Relaxed structures from a DFT study of an adlayer of Cp on W(110)

They can include metastable forms and reference structures, such as a clean host or a free molecule. Learned potentials proposed many of the starting structures, and made any amorphous part.

A slab (C20H20W100), relaxed in rev-vdW-DF2 with the first 50 atoms held:
140
Lattice="13.7347 0 0 -4.5782 12.9492 0 0 0 25" pbc="T T F"
W 0 0 6
W 2.747 0 6
W 5.494 0 6
W 8.241 0 6
W 10.988 0 6
W -0.916 2.59 6
W 1.831 2.59 6
W 4.578 2.59 6
W 7.325 2.59 6
W 10.072 2.59 6
W -1.831 5.18 6
W 0.916 5.18 6
W 3.663 5.18 6
W 6.41 5.18 6
W 9.156 5.18 6
W -2.747 7.769 6
W 0 7.769 6
W 2.747 7.769 6
W 5.494 7.769 6
W 8.241 7.769 6
W -3.663 10.359 6
W -0.916 10.359 6
W 1.831 10.359 6
W 4.578 10.359 6
W 7.325 10.359 6
W 0.916 1.295 8.243
W 3.663 1.295 8.243
W 6.41 1.295 8.243
W 9.157 1.295 8.243
W 11.903 1.295 8.243
W 0 3.885 8.243
W 2.747 3.885 8.243
W 5.494 3.885 8.243
W 8.241 3.885 8.243
W 10.988 3.885 8.243
W -0.916 6.475 8.243
W 1.831 6.475 8.243
W 4.578 6.475 8.243
W 7.325 6.475 8.243
W 10.072 6.475 8.243
W -1.831 9.064 8.243
W 0.916 9.064 8.243
W 3.663 9.064 8.243
W 6.409 9.064 8.243
W 9.157 9.064 8.243
W -2.747 11.654 8.243
W 0 11.654 8.243
W 2.747 11.654 8.243
W 5.494 11.654 8.243
W 8.241 11.654 8.243
W 2.756 0.002 10.512
W 8.249 0.012 10.466
W -0.893 2.574 10.501
W 1.837 2.589 10.466
W 4.566 2.601 10.489
W 7.318 2.603 10.492
W 10.094 2.572 10.495
W 0.909 5.178 10.497
W 3.664 5.183 10.472
W 6.388 5.192 10.495
W 9.154 5.164 10.467
W 11.886 5.186 10.491
W 8.25 7.749 10.502
W -2.74 7.78 10.484
W -0.017 7.771 10.455
W 2.752 7.764 10.49
W 5.478 7.788 10.48
W 1.826 10.347 10.487
W 7.336 10.329 10.46
W -3.659 10.354 10.488
W -0.913 10.375 10.475
W 4.569 10.375 10.497
W 0.938 12.941 10.488
W 6.425 12.936 10.492
W 9.156 12.928 10.482
W 3.746 1.302 12.595
W 9.197 1.292 12.636
W 6.432 1.353 12.625
W 11.005 3.828 12.626
W -0.039 3.913 12.611
W 8.241 3.877 12.625
W 1.77 6.491 12.613
W 7.297 6.45 12.601
W -1.866 9.057 12.65
W 6.417 9.062 12.602
W 5.53 11.674 12.607
W 0.958 1.322 12.749
W -0.94 6.502 12.728
W 9.169 9.012 12.72
W 0.945 9.085 12.652
W 3.634 9.098 12.738
W 0.034 11.643 12.73
W 8.265 11.626 12.676
W -2.742 11.681 12.71
W 2.795 11.72 12.745
W 11.932 1.245 12.767
W 2.744 3.896 12.75
W 5.491 3.899 12.753
W 10.029 6.418 12.761
W 4.556 6.515 12.788
C 2.872 5.754 14.6
C -1.681 7.851 14.66
C -2.886 8.774 14.687
C 2.077 9.361 14.672
C 0.832 10.245 14.657
C 9.329 11.904 14.687
C -3.221 12.812 14.75
C 8.112 12.812 14.688
C 13.213 1.257 14.779
C 4.227 3.874 14.812
C 5.092 5.085 14.812
C -2.218 6.465 14.771
C 9.655 7.879 14.761
C 3.238 10.291 14.768
C 1.332 11.649 14.752
C 2.815 4.294 14.867
C 4.229 6.287 14.896
H 1.98 6.356 14.889
C 0.92 1.234 14.961
C 10.082 6.505 14.979
C 2.767 11.652 14.968
H 12.629 2.064 15.23
H -1.634 5.647 15.201
H 8.703 8.209 15.193
H 4.192 9.986 15.209
H -2.268 12.494 15.188
H 0.729 12.455 15.18
H 4.549 2.955 15.303
H 6.065 5.079 15.304
H -0.835 8.128 15.297
H 2.052 8.498 15.346
H 0.018 9.949 15.328
H 7.276 12.522 15.33
H -2.833 9.629 15.369
H 9.296 11.045 15.364
H 1.478 1.974 15.53
H 9.519 5.755 15.53
H 3.311 12.424 15.507
H 2.122 3.879 15.604
H 4.41 7.063 15.644

A slab (C25H25W100), relaxed in rev-vdW-DF2 with the first 50 atoms held:
150
Lattice="13.7347 0 0 -4.5782 12.9492 0 0 0 25" pbc="T T F"
W 0 0 6
W 2.747 0 6
W 5.494 0 6
W 8.241 0 6
W 10.988 0 6
W -0.916 2.59 6
W 1.831 2.59 6
W 4.578 2.59 6
W 7.325 2.59 6
W 10.072 2.59 6
W -1.831 5.18 6
W 0.916 5.18 6
W 3.663 5.18 6
W 6.41 5.18 6
W 9.156 5.18 6
W -2.747 7.769 6
W 0 7.769 6
W 2.747 7.769 6
W 5.494 7.769 6
W 8.241 7.769 6
W -3.663 10.359 6
W -0.916 10.359 6
W 1.831 10.359 6
W 4.578 10.359 6
W 7.325 10.359 6
W 0.916 1.295 8.243
W 3.663 1.295 8.243
W 6.41 1.295 8.243
W 9.157 1.295 8.243
W 11.903 1.295 8.243
W 0 3.885 8.243
W 2.747 3.885 8.243
W 5.494 3.885 8.243
W 8.241 3.885 8.243
W 10.988 3.885 8.243
W -0.916 6.475 8.243
W 1.831 6.475 8.243
W 4.578 6.475 8.243
W 7.325 6.475 8.243
W 10.072 6.475 8.243
W -1.831 9.064 8.243
W 0.916 9.064 8.243
W 3.663 9.064 8.243
W 6.409 9.064 8.243
W 9.157 9.064 8.243
W -2.747 11.654 8.243
W 0 11.654 8.243
W 2.747 11.654 8.243
W 5.494 11.654 8.243
W 8.241 11.654 8.243
W 0.005 0.013 10.448
W 10.083 2.599 10.448
W 5.491 7.757 10.43
W 1.82 10.353 10.43
W 2.733 0.013 10.503
W 1.817 2.606 10.488
W 4.587 2.566 10.492
W 7.319 2.598 10.504
W 12.817 2.587 10.475
W -1.811 5.171 10.488
W 0.926 5.194 10.485
W 3.673 5.155 10.491
W 6.412 5.179 10.508
W 9.174 5.171 10.503
W -0.026 7.771 10.491
W 2.741 7.76 10.492
W 8.226 7.763 10.487
W 10.963 7.77 10.492
W -3.652 10.356 10.504
W -0.917 10.361 10.508
W 4.578 10.36 10.491
W 7.314 10.357 10.502
W 0.914 12.932 10.487
W 3.664 12.938 10.502
W 6.4 12.936 10.474
W 3.667 1.273 12.618
W 9.181 1.288 12.601
W 11.944 1.352 12.628
W 7.341 6.426 12.643
W 10.05 6.471 12.618
W 3.664 9.066 12.607
W 6.373 9.085 12.64
W 2.779 11.627 12.641
W -0.051 11.652 12.643
W 8.226 11.675 12.602
W 0.898 1.336 12.728
W 8.291 3.846 12.662
W 2.816 3.936 12.682
W 11.032 3.882 12.728
W 0.05 3.955 12.741
W 1.839 6.485 12.664
W 4.589 6.536 12.699
W -0.889 6.557 12.682
W 0.971 9.095 12.699
W -2.8 11.688 12.661
W 5.504 3.827 12.812
W -1.889 9.055 12.812
W 6.413 1.225 12.852
W 9.09 9.045 12.852
W 5.477 11.63 12.95
C 3.349 5.441 14.63
C 5.698 5.684 14.647
C 0.351 7.562 14.631
C -0.204 9.857 14.647
C 9.201 0.347 14.688
C 8.238 1.525 14.691
C 13.057 1.608 14.661
C 0.483 2.535 14.747
C 11.814 2.488 14.66
C 12.303 3.891 14.746
C 3.984 4.046 14.673
C -1.176 7.695 14.674
C 7.368 8.97 14.698
C 6.436 10.175 14.705
C 8.764 10.864 14.69
C 7.331 11.379 14.687
C 3.788 12.051 14.705
C 2.341 12.527 14.699
C 4.442 6.431 14.838
C 0.919 8.922 14.838
C 0.016 3.906 14.935
C 5.461 4.226 14.887
C -1.499 9.148 14.887
C 6.866 1.033 14.95
H 6.659 6.093 15.009
C 8.758 9.406 14.95
H -0.138 10.9 15.008
H 1.427 2.227 15.207
H 8.55 2.451 15.196
H 11.698 4.679 15.206
H 2.441 5.611 15.219
H 0.814 6.762 15.22
H 7.034 8.074 15.226
H 9.531 11.468 15.195
H 1.608 11.912 15.228
H 13.038 0.738 15.324
H 11 2.182 15.325
H 3.525 3.254 15.278
H -1.77 6.998 15.278
H 10.041 0.422 15.388
H 7.122 12.194 15.39
H 4.337 7.272 15.527
H 1.748 9.104 15.526
H 5.646 10.121 15.464
H 4 11.288 15.464
H 0.534 4.637 15.557
H 5.973 3.71 15.704
H -2.156 9.459 15.704
H 6.25 1.45 15.752
H 9.356 8.966 15.753

A slab (C25H25W100), relaxed in rev-vdW-DF2 with the first 50 atoms held:
150
Lattice="13.7347 0 0 -4.5782 12.9492 0 0 0 25" pbc="T T F"
W 0 0 6
W 2.747 0 6
W 5.494 0 6
W 8.241 0 6
W 10.988 0 6
W -0.916 2.59 6
W 1.831 2.59 6
W 4.578 2.59 6
W 7.325 2.59 6
W 10.072 2.59 6
W -1.831 5.18 6
W 0.916 5.18 6
W 3.663 5.18 6
W 6.41 5.18 6
W 9.156 5.18 6
W -2.747 7.769 6
W 0 7.769 6
W 2.747 7.769 6
W 5.494 7.769 6
W 8.241 7.769 6
W -3.663 10.359 6
W -0.916 10.359 6
W 1.831 10.359 6
W 4.578 10.359 6
W 7.325 10.359 6
W 0.916 1.295 8.243
W 3.663 1.295 8.243
W 6.41 1.295 8.243
W 9.157 1.295 8.243
W 11.903 1.295 8.243
W 0 3.885 8.243
W 2.747 3.885 8.243
W 5.494 3.885 8.243
W 8.241 3.885 8.243
W 10.988 3.885 8.243
W -0.916 6.475 8.243
W 1.831 6.475 8.243
W 4.578 6.475 8.243
W 7.325 6.475 8.243
W 10.072 6.475 8.243
W -1.831 9.064 8.243
W 0.916 9.064 8.243
W 3.663 9.064 8.243
W 6.409 9.064 8.243
W 9.157 9.064 8.243
W -2.747 11.654 8.243
W 0 11.654 8.243
W 2.747 11.654 8.243
W 5.494 11.654 8.243
W 8.241 11.654 8.243
W 1.832 2.6 10.441
W 10.98 7.766 10.442
W 4.562 2.6 10.492
W 7.304 2.59 10.459
W 10.079 2.573 10.503
W 12.81 2.6 10.495
W 0.93 5.166 10.494
W 3.674 5.205 10.48
W 6.409 5.18 10.486
W 9.146 5.158 10.479
W 11.887 5.194 10.499
W 0.007 7.75 10.492
W 2.74 7.773 10.498
W 5.5 7.781 10.481
W 8.241 7.768 10.505
W -0.924 10.347 10.486
W 1.825 10.357 10.511
W 4.58 10.355 10.468
W 7.312 10.366 10.468
W 10.069 10.364 10.49
W -1.818 12.935 10.512
W 0.92 12.948 10.452
W 3.685 12.947 10.482
W 6.428 12.933 10.472
W 9.157 12.937 10.503
W 0.965 1.339 12.621
W 3.692 1.28 12.595
W 6.42 1.307 12.597
W 9.155 1.292 12.62
W -0.055 3.88 12.631
W -0.863 6.445 12.597
W -1.836 9.087 12.641
W 9.134 9.126 12.594
W 2.735 11.7 12.611
W 2.736 3.851 12.724
W 5.462 3.899 12.716
W 8.214 3.886 12.682
W 1.853 6.447 12.749
W 4.583 6.449 12.657
W 7.374 6.471 12.709
W 10.102 6.526 12.744
W 0.869 9.03 12.741
W 3.648 9.094 12.739
W 6.429 9.082 12.704
W 5.484 11.655 12.719
W 8.299 11.705 12.713
W 11.874 1.308 12.813
W 10.918 3.901 12.751
W -2.753 11.597 12.844
W 0.038 11.688 12.78
C -0.129 1.967 14.643
C 3.752 10.88 14.607
C 4.227 3.886 14.74
C 9.416 4.134 14.681
C 8.156 4.981 14.69
C 2.314 5.228 14.75
C 4.714 5.297 14.673
C 3.47 6.161 14.674
C 8.615 6.404 14.746
C -0.775 9.226 14.668
C -1.969 10.169 14.698
C -4.3 12.545 14.699
C 7.942 12.826 14.696
C 0.935 0.949 14.758
C 10.557 5.095 14.765
C 5.154 9.03 14.78
C 0.44 10.086 14.765
C 5.988 10.249 14.777
C 5.108 11.432 14.847
C -1.399 11.551 14.807
C 12.28 1.333 14.902
C 2.786 3.867 14.937
C 3.738 9.419 14.866
H 2.885 11.495 14.928
H 0.036 2.993 15.026
C 10.057 6.451 14.954
C 0.048 11.473 14.973
H 4.831 3.08 15.172
H 11.514 4.817 15.217
H 1.355 5.529 15.184
H 8.001 7.192 15.197
H 1.35 9.72 15.247
H 6.972 10.247 15.247
H 9.425 3.249 15.324
H 3.476 7.025 15.342
H 5.498 8.108 15.252
H -0.829 8.33 15.297
H 7.307 12.167 15.285
H 1.79 1.112 15.42
H 7.365 4.665 15.377
H 5.516 5.602 15.355
H -2.792 9.886 15.365
H -1.911 12.335 15.363
H 2.256 3.11 15.512
H 10.569 7.211 15.543
H -3.993 11.814 15.459
H 3.068 8.949 15.591
H 0.611 12.178 15.584
H 5.273 12.245 15.559
H 11.644 1.687 15.719

A slab (C25H25W100), relaxed in rev-vdW-DF2 with the first 50 atoms held:
150
Lattice="13.7347 0 0 -4.5782 12.9492 0 0 0 25" pbc="T T F"
W 0 0 6
W 2.747 0 6
W 5.494 0 6
W 8.241 0 6
W 10.988 0 6
W -0.916 2.59 6
W 1.831 2.59 6
W 4.578 2.59 6
W 7.325 2.59 6
W 10.072 2.59 6
W -1.831 5.18 6
W 0.916 5.18 6
W 3.663 5.18 6
W 6.41 5.18 6
W 9.156 5.18 6
W -2.747 7.769 6
W 0 7.769 6
W 2.747 7.769 6
W 5.494 7.769 6
W 8.241 7.769 6
W -3.663 10.359 6
W -0.916 10.359 6
W 1.831 10.359 6
W 4.578 10.359 6
W 7.325 10.359 6
W 0.916 1.295 8.243
W 3.663 1.295 8.243
W 6.41 1.295 8.243
W 9.157 1.295 8.243
W 11.903 1.295 8.243
W 0 3.885 8.243
W 2.747 3.885 8.243
W 5.494 3.885 8.243
W 8.241 3.885 8.243
W 10.988 3.885 8.243
W -0.916 6.475 8.243
W 1.831 6.475 8.243
W 4.578 6.475 8.243
W 7.325 6.475 8.243
W 10.072 6.475 8.243
W -1.831 9.064 8.243
W 0.916 9.064 8.243
W 3.663 9.064 8.243
W 6.409 9.064 8.243
W 9.157 9.064 8.243
W -2.747 11.654 8.243
W 0 11.654 8.243
W 2.747 11.654 8.243
W 5.494 11.654 8.243
W 8.241 11.654 8.243
W 5.502 0.008 10.442
W 1.844 2.602 10.435
W 10.972 7.753 10.431
W -0.915 2.598 10.504
W 4.57 2.6 10.483
W 7.336 2.584 10.456
W 10.087 2.581 10.512
W 0.923 5.163 10.491
W 3.664 5.199 10.473
W 6.41 5.179 10.496
W 9.157 5.163 10.475
W 11.891 5.187 10.497
W 0.001 7.754 10.502
W 2.725 7.768 10.513
W 5.474 7.785 10.48
W 8.231 7.769 10.495
W 4.572 10.348 10.478
W -0.91 10.365 10.501
W 1.833 10.366 10.493
W 7.307 10.364 10.478
W 10.067 10.361 10.491
W -4.57 12.931 10.507
W -1.821 12.942 10.496
W 3.694 12.944 10.49
W 6.433 12.932 10.48
W 3.696 1.279 12.618
W 6.417 1.297 12.598
W 9.181 1.3 12.62
W 1 1.352 12.591
W 5.523 3.832 12.636
W -0.016 3.884 12.64
W -0.895 6.44 12.617
W 7.294 6.511 12.63
W -1.88 9.031 12.595
W 9.125 9.083 12.608
W 2.741 11.72 12.618
W 2.784 3.876 12.727
W 1.819 6.449 12.744
W 4.575 6.473 12.73
W 10.048 6.478 12.745
W 3.639 9.076 12.724
W 6.416 9.088 12.721
W -0.007 11.66 12.683
W 5.478 11.655 12.747
W 8.329 11.684 12.712
W 11.924 1.277 12.819
W 8.221 3.865 12.771
W 10.986 3.889 12.754
W 0.876 9.06 12.851
W -2.719 11.585 12.89
C 4.353 4.397 14.62
C 8.434 5.848 14.61
C 3.844 11.093 14.623
C 1.121 0.798 14.742
C 0.103 1.862 14.719
C -1.056 8.777 14.706
C -1.983 9.963 14.698
C 0.32 10.684 14.725
C -1.122 11.194 14.705
C -4.159 12.413 14.69
C 8.085 12.768 14.694
C 9.741 3.917 14.793
C 10.628 5.116 14.803
C 2.174 5.159 14.805
C 4.469 5.869 14.827
C 3.063 6.347 14.779
C 5.084 9.122 14.785
C 3.702 9.628 14.836
C 6.008 10.278 14.794
C 12.487 1.277 14.914
H 5.194 3.732 14.92
C 2.981 3.941 14.895
C 8.335 4.381 14.865
C 9.805 6.334 14.889
H 7.583 6.503 14.91
C 0.337 9.22 14.947
C 5.226 11.518 14.893
H 3.037 11.787 14.935
H 0.321 2.854 15.141
H 1.176 5.203 15.246
H -1.395 7.854 15.191
H 6.998 10.196 15.245
H 2.037 0.907 15.33
H 10.038 3.001 15.306
H 11.613 5.087 15.274
H 2.777 7.258 15.306
H 5.352 8.193 15.283
H 1.045 11.281 15.282
H 7.441 12.13 15.296
H -2.857 9.91 15.356
H 2.72 3.09 15.524
H -3.909 11.702 15.492
H -1.337 11.968 15.452
H 7.662 3.983 15.629
H 5.14 6.245 15.608
H 10.03 7.146 15.585
H 2.991 9.237 15.569
H 5.478 12.35 15.552
H 11.848 1.636 15.728
H 0.922 8.786 15.766

A slab (C25H25W100), relaxed in rev-vdW-DF2 with the first 50 atoms held:
150
Lattice="13.7347 0 0 -4.5782 12.9492 0 0 0 25" pbc="T T F"
W 0 0 6
W 2.747 0 6
W 5.494 0 6
W 8.241 0 6
W 10.988 0 6
W -0.916 2.59 6
W 1.831 2.59 6
W 4.578 2.59 6
W 7.325 2.59 6
W 10.072 2.59 6
W -1.831 5.18 6
W 0.916 5.18 6
W 3.663 5.18 6
W 6.41 5.18 6
W 9.156 5.18 6
W -2.747 7.769 6
W 0 7.769 6
W 2.747 7.769 6
W 5.494 7.769 6
W 8.241 7.769 6
W -3.663 10.359 6
W -0.916 10.359 6
W 1.831 10.359 6
W 4.578 10.359 6
W 7.325 10.359 6
W 0.916 1.295 8.243
W 3.663 1.295 8.243
W 6.41 1.295 8.243
W 9.157 1.295 8.243
W 11.903 1.295 8.243
W 0 3.885 8.243
W 2.747 3.885 8.243
W 5.494 3.885 8.243
W 8.241 3.885 8.243
W 10.988 3.885 8.243
W -0.916 6.475 8.243
W 1.831 6.475 8.243
W 4.578 6.475 8.243
W 7.325 6.475 8.243
W 10.072 6.475 8.243
W -1.831 9.064 8.243
W 0.916 9.064 8.243
W 3.663 9.064 8.243
W 6.409 9.064 8.243
W 9.157 9.064 8.243
W -2.747 11.654 8.243
W 0 11.654 8.243
W 2.747 11.654 8.243
W 5.494 11.654 8.243
W 8.241 11.654 8.243
W 1.842 2.598 10.439
W -1.82 5.192 10.437
W 7.314 10.341 10.432
W 0.009 0.001 10.503
W 2.749 0.005 10.497
W 8.226 0.003 10.472
W 10.986 0 10.49
W -0.904 2.58 10.498
W 4.607 2.588 10.492
W 7.349 2.571 10.48
W 10.081 2.571 10.503
W 0.906 5.191 10.491
W 3.656 5.184 10.474
W 6.422 5.167 10.511
W 9.154 5.186 10.498
W 5.498 7.747 10.474
W -2.733 7.756 10.5
W 0.016 7.794 10.481
W 2.759 7.765 10.486
W 8.231 7.777 10.5
W -3.656 10.343 10.506
W -0.935 10.366 10.511
W 1.819 10.379 10.463
W 4.577 10.357 10.491
W 0.912 12.945 10.474
W 3.651 1.351 12.619
W 0.04 3.85 12.603
W 2.752 3.886 12.598
W 5.512 3.88 12.623
W 11.06 3.918 12.592
W 10.04 6.458 12.641
W 9.194 9.021 12.617
W 3.663 9.111 12.614
W 8.2 11.616 12.597
W 5.47 11.676 12.604
W 0.911 1.297 12.684
W 6.402 1.288 12.743
W 9.242 1.317 12.708
W -0.915 6.439 12.722
W 1.818 6.5 12.735
W 0.919 9.048 12.651
W -0.025 11.683 12.737
W 2.761 11.668 12.707
W 8.261 3.867 12.826
W 4.549 6.448 12.765
W 7.307 6.469 12.753
W -1.808 9.027 12.751
W 6.396 9.064 12.752
W 11.934 1.225 12.892
W -2.78 11.636 12.866
C 4.739 0.612 14.613
C 4.797 8.5 14.619
C 1.231 0.344 14.735
C -0.216 0.838 14.706
C 10.457 2.046 14.696
C 8.961 2.374 14.7
C 11.137 3.391 14.735
C 10.089 4.437 14.685
C 1.082 7.887 14.676
C -0.166 8.754 14.678
C 9.035 11.372 14.706
C 8.093 12.547 14.697
C 0.602 6.478 14.752
C 6.026 6.508 14.777
C 4.638 7.032 14.85
C 6.959 7.674 14.796
C -1.319 7.814 14.751
C 1.456 11.637 14.788
C 2.351 12.814 14.79
C 6.113 1.088 14.877
H 3.912 1.281 14.929
C 8.757 3.828 14.922
C -0.844 6.453 14.936
C 6.186 8.923 14.899
H 3.985 9.191 14.932
C 0.064 12.099 14.861
C -3.315 11.831 14.963
H 10.278 5.445 15.09
H 1.206 5.682 15.199
H -2.277 8.113 15.19
H 8.706 10.443 15.188
H 3.339 12.758 15.248
H 1.945 0.953 15.293
H 8.322 1.722 15.291
H 6.284 5.585 15.301
H 7.941 7.604 15.269
H 1.899 8.194 15.338
H -0.167 9.619 15.347
H 1.759 10.702 15.261
H -0.441 1.614 15.448
H 12.031 3.523 15.352
H 7.222 12.486 15.359
H 10.727 1.34 15.496
H -1.367 5.696 15.517
H 6.323 1.902 15.573
H 3.958 6.657 15.621
H 6.451 9.725 15.592
H -0.646 11.677 15.575
H 8.123 4.184 15.741
H -2.731 11.405 15.785

A slab (C30H30W100), relaxed in rev-vdW-DF2 with the first 50 atoms held:
160
Lattice="13.7347 0 0 -4.5782 12.9492 0 0 0 25" pbc="T T F"
W 0 0 6
W 2.747 0 6
W 5.494 0 6
W 8.241 0 6
W 10.988 0 6
W -0.916 2.59 6
W 1.831 2.59 6
W 4.578 2.59 6
W 7.325 2.59 6
W 10.072 2.59 6
W -1.831 5.18 6
W 0.916 5.18 6
W 3.663 5.18 6
W 6.41 5.18 6
W 9.156 5.18 6
W -2.747 7.769 6
W 0 7.769 6
W 2.747 7.769 6
W 5.494 7.769 6
W 8.241 7.769 6
W -3.663 10.359 6
W -0.916 10.359 6
W 1.831 10.359 6
W 4.578 10.359 6
W 7.325 10.359 6
W 0.916 1.295 8.243
W 3.663 1.295 8.243
W 6.41 1.295 8.243
W 9.157 1.295 8.243
W 11.903 1.295 8.243
W 0 3.885 8.243
W 2.747 3.885 8.243
W 5.494 3.885 8.243
W 8.241 3.885 8.243
W 10.988 3.885 8.243
W -0.916 6.475 8.243
W 1.831 6.475 8.243
W 4.578 6.475 8.243
W 7.325 6.475 8.243
W 10.072 6.475 8.243
W -1.831 9.064 8.243
W 0.916 9.064 8.243
W 3.663 9.064 8.243
W 6.409 9.064 8.243
W 9.157 9.064 8.243
W -2.747 11.654 8.243
W 0 11.654 8.243
W 2.747 11.654 8.243
W 5.494 11.654 8.243
W 8.241 11.654 8.243
W 9.164 5.186 10.422
W 5.486 7.782 10.441
W 2.748 0 10.499
W 5.485 0.009 10.452
W 10.988 0.015 10.482
W -0.894 2.574 10.47
W 1.82 2.575 10.472
W 4.584 2.603 10.48
W 7.32 2.59 10.497
W 10.084 2.579 10.474
W -1.813 5.182 10.496
W 0.922 5.18 10.492
W 3.678 5.16 10.505
W 6.403 5.179 10.502
W -2.728 7.782 10.486
W 0.02 7.765 10.501
W 2.75 7.76 10.471
W 8.234 7.768 10.505
W 4.587 10.347 10.478
W 10.075 10.345 10.465
W -0.919 10.365 10.461
W 1.82 10.364 10.496
W 7.334 10.367 10.509
W 3.661 12.932 10.486
W 9.152 12.94 10.513
W 6.43 1.304 12.622
W 2.781 3.876 12.637
W 8.24 3.883 12.617
W 10.983 3.858 12.565
W 4.607 6.475 12.634
W 7.298 6.453 12.596
W 0.984 9.019 12.621
W 2.782 11.627 12.645
W 8.27 11.59 12.642
W 3.637 1.241 12.661
W 0.01 3.877 12.718
W 10.061 6.383 12.699
W -0.909 6.503 12.747
W -1.841 9.016 12.679
W 9.205 9.008 12.73
W 3.704 9.105 12.668
W -2.746 11.595 12.695
W 0.073 11.621 12.747
W 5.518 11.7 12.73
W 0.959 1.284 12.795
W 9.152 1.312 12.817
W 11.926 1.293 12.763
W 1.887 6.466 12.751
W 6.429 9.023 12.793
W 5.576 3.822 13.095
C 4.08 0.256 14.64
C 11.98 3.104 14.59
C 2.503 5.115 14.637
C 3.301 6.374 14.645
C 10.593 8.666 14.649
C 4.817 9.252 14.643
C 4.269 10.684 14.579
C 2.567 0.378 14.656
C 7.392 1.119 14.667
C 6.466 2.343 14.703
C 8.767 3.02 14.673
C 7.365 3.542 14.714
C -2.241 6.444 14.713
C 9.498 7.667 14.729
C -1.829 7.875 14.673
C 6.628 10.777 14.66
C -0.324 1.291 14.792
C 0.488 2.546 14.755
C -0.418 3.697 14.822
C 3.488 3.992 14.801
C -1.378 11.047 14.758
C 5.418 11.587 14.844
C -2.541 11.936 14.828
C 8.776 1.568 14.912
C 11.991 1.651 14.885
H 11.123 3.703 14.92
C 4.723 6.008 14.856
C 10.055 6.345 14.911
C 6.302 9.332 14.881
C -0.127 11.791 14.88
H 7.599 11.159 15.031
C 4.811 4.561 15.066
H 3.337 10.918 15.121
H 7.052 0.226 15.205
H 4.642 0.996 15.21
H 9.491 3.611 15.23
H 1.587 5.063 15.228
H -1.596 5.693 15.171
H 2.905 7.259 15.153
H 8.523 7.909 15.156
H -1.399 10.052 15.184
H 0.025 0.402 15.319
H 1.42 2.626 15.307
H 4.3 8.526 15.28
H -3.212 9.523 15.324
H 2.201 1.099 15.391
H 3.201 3.101 15.367
H 5.393 6.678 15.402
H -1.072 8.187 15.406
H 5.71 2.274 15.495
H 7.214 4.329 15.459
H 9.549 5.548 15.453
H -3.344 11.738 15.545
H 11.33 1.176 15.61
H -0.26 4.451 15.602
H 0.62 11.504 15.625
H 5.364 12.403 15.561
H 9.363 1.158 15.738
H 6.74 8.798 15.732
H 5.356 4.199 15.945
